Relaxed structures: P21/c HfO2(10-1) on F-43m ZnTe(110)

3 cells of HfO2(10-1) on 4 of ZnTe(110), with [111] along [1-10]; the film is strained by +4.9% and −3.9% in the plane and +0.2% along its normal. The learned potential PET-MAD placed the film on the substrate, for up to three pairs of terminations. DFT then relaxed up to 6 Å on each side of the interface, with the rest of the substrate held and the rest of the film rigid, and the same atoms of each slab alone.

The strained slab of P21/c HfO2(10-1) alone (60 Hf and 120 O atoms), relaxed in r2SCAN+rVV10:
180
Lattice="8.606 0 0 0 12.1707 0 0 0 33.6" pbc="T T F"
O 8.565 3.619 6.963
O 2.828 7.676 6.963
O 5.696 11.734 6.963
Hf 4.504 1.001 7.816
O 2.119 1.371 7.848
Hf 7.373 5.058 7.816
O 4.989 5.429 7.848
Hf 1.636 9.115 7.816
O 7.857 9.486 7.848
O 3.944 3.006 7.966
O 6.812 7.062 7.966
O 1.075 11.12 7.966
Hf 1.557 3.287 8.147
Hf 4.426 7.345 8.147
Hf 7.294 11.402 8.147
O 6.339 1.263 8.573
O 0.602 5.319 8.573
O 3.471 9.376 8.573
O 6.698 3.936 9.218
O 0.961 7.993 9.218
O 3.829 12.05 9.218
Hf 1.667 0.235 9.476
Hf 4.536 4.292 9.476
Hf 7.405 8.348 9.476
O 0.54 2.477 9.716
O 3.408 6.534 9.716
O 6.277 10.59 9.716
O 8.207 0.111 9.933
O 2.47 4.168 9.933
O 5.338 8.225 9.933
Hf 7.109 2.122 10.189
Hf 1.372 6.179 10.189
Hf 4.241 10.236 10.189
O 5.053 2.571 10.59
O 7.922 6.628 10.59
O 2.184 10.684 10.59
O 2.506 1.336 11.061
O 5.375 5.393 11.061
O 8.243 9.45 11.06
Hf 1.431 3.084 11.595
Hf 4.3 7.141 11.595
Hf 7.168 11.198 11.595
O 7.679 3.478 11.791
O 1.941 7.535 11.791
O 4.81 11.591 11.791
O 6.7 1.065 11.943
O 0.963 5.122 11.943
O 3.831 9.179 11.943
Hf 4.295 1.451 12.081
Hf 7.164 5.508 12.081
Hf 1.427 9.565 12.081
O 3.172 3.201 12.642
O 6.04 7.258 12.642
O 0.303 11.315 12.642
O 0.693 1.916 13.043
O 3.562 5.973 13.043
O 6.43 10.029 13.043
Hf 7.271 2.421 13.574
Hf 1.534 6.478 13.574
Hf 4.402 10.535 13.574
O 3.273 0.448 13.752
O 6.141 4.505 13.752
O 0.404 8.562 13.752
O 5.199 2.182 13.909
O 8.067 6.238 13.909
O 2.33 10.295 13.909
Hf 1.202 0.205 14.088
Hf 4.071 4.262 14.088
Hf 6.939 8.319 14.088
O 7.78 0.713 14.619
O 2.042 4.77 14.619
O 4.911 8.827 14.619
O 8.169 3.485 15.018
O 2.432 7.542 15.018
O 5.3 11.598 15.018
Hf 4.145 1.166 15.553
Hf 7.014 5.223 15.553
Hf 1.277 9.28 15.553
O 1.81 1.534 15.733
O 4.679 5.591 15.733
O 7.547 9.648 15.733
O 3.679 3.201 15.886
O 6.548 7.258 15.886
O 0.811 11.315 15.886
Hf 1.342 3.571 16.065
Hf 4.211 7.628 16.065
Hf 7.08 11.685 16.065
O 5.926 1.254 16.6
O 0.189 5.311 16.6
O 3.057 9.368 16.6
O 6.315 4.025 17.001
O 0.578 8.082 17.001
O 3.447 12.139 17.001
Hf 1.419 0.474 17.532
Hf 4.287 4.531 17.532
Hf 7.156 8.588 17.532
O 0.289 2.558 17.709
O 3.158 6.615 17.709
O 6.027 10.672 17.709
O 7.952 0.234 17.866
O 2.215 4.291 17.866
O 5.084 8.348 17.866
Hf 6.825 2.314 18.045
Hf 1.087 6.371 18.045
Hf 3.956 10.428 18.045
O 4.796 2.822 18.577
O 7.665 6.879 18.577
O 1.928 10.936 18.577
O 2.317 1.537 18.976
O 5.186 5.594 18.976
O 8.054 9.651 18.976
Hf 1.162 3.276 19.511
Hf 4.03 7.332 19.511
Hf 6.899 11.389 19.511
O 7.433 3.644 19.691
O 1.695 7.701 19.691
O 4.564 11.758 19.691
O 6.433 1.254 19.844
O 0.696 5.311 19.844
O 3.565 9.368 19.844
Hf 4.096 1.624 20.023
Hf 6.965 5.681 20.023
Hf 1.228 9.738 20.023
O 2.942 3.363 20.558
O 5.811 7.42 20.558
O 0.074 11.477 20.558
O 0.463 2.078 20.959
O 3.332 6.135 20.959
O 6.201 10.192 20.959
Hf 7.048 2.552 21.52
Hf 1.311 6.609 21.52
Hf 4.179 10.666 21.52
O 3.017 0.631 21.66
O 5.886 4.688 21.66
O 0.148 8.745 21.66
O 4.958 2.358 21.809
O 7.827 6.415 21.809
O 2.089 10.472 21.809
Hf 0.939 0.389 22.008
Hf 3.808 4.446 22.008
Hf 6.676 8.503 22.008
O 7.535 0.82 22.542
O 1.797 4.877 22.542
O 4.666 8.933 22.542
O 7.838 3.636 23.027
O 2.101 7.693 23.027
O 4.97 11.75 23.027
Hf 3.873 1.374 23.415
Hf 6.742 5.431 23.415
Hf 1.004 9.488 23.415
O 1.612 1.734 23.659
O 4.481 5.791 23.659
O 7.35 9.848 23.659
O 3.542 3.414 23.882
O 6.411 7.47 23.882
O 0.673 11.527 23.882
Hf 1.044 3.715 24.125
Hf 3.912 7.772 24.125
Hf 6.781 11.829 24.125
O 5.724 1.577 24.398
O 8.593 5.634 24.398
O 2.856 9.691 24.398
O 3.319 0.395 25.055
O 6.188 4.452 25.055
O 0.45 8.509 25.055
Hf 1.064 0.6 25.46
Hf 3.932 4.657 25.46
Hf 6.801 8.714 25.46
O 0.023 2.677 25.632
O 2.892 6.734 25.632
O 5.761 10.791 25.632
O 7.696 0.404 25.768
Hf 6.538 2.633 25.777
O 1.959 4.461 25.768
Hf 0.801 6.69 25.777
O 4.827 8.518 25.768
Hf 3.669 10.746 25.777
O 4.801 3.257 26.651
O 7.669 7.314 26.651
O 1.932 11.371 26.651
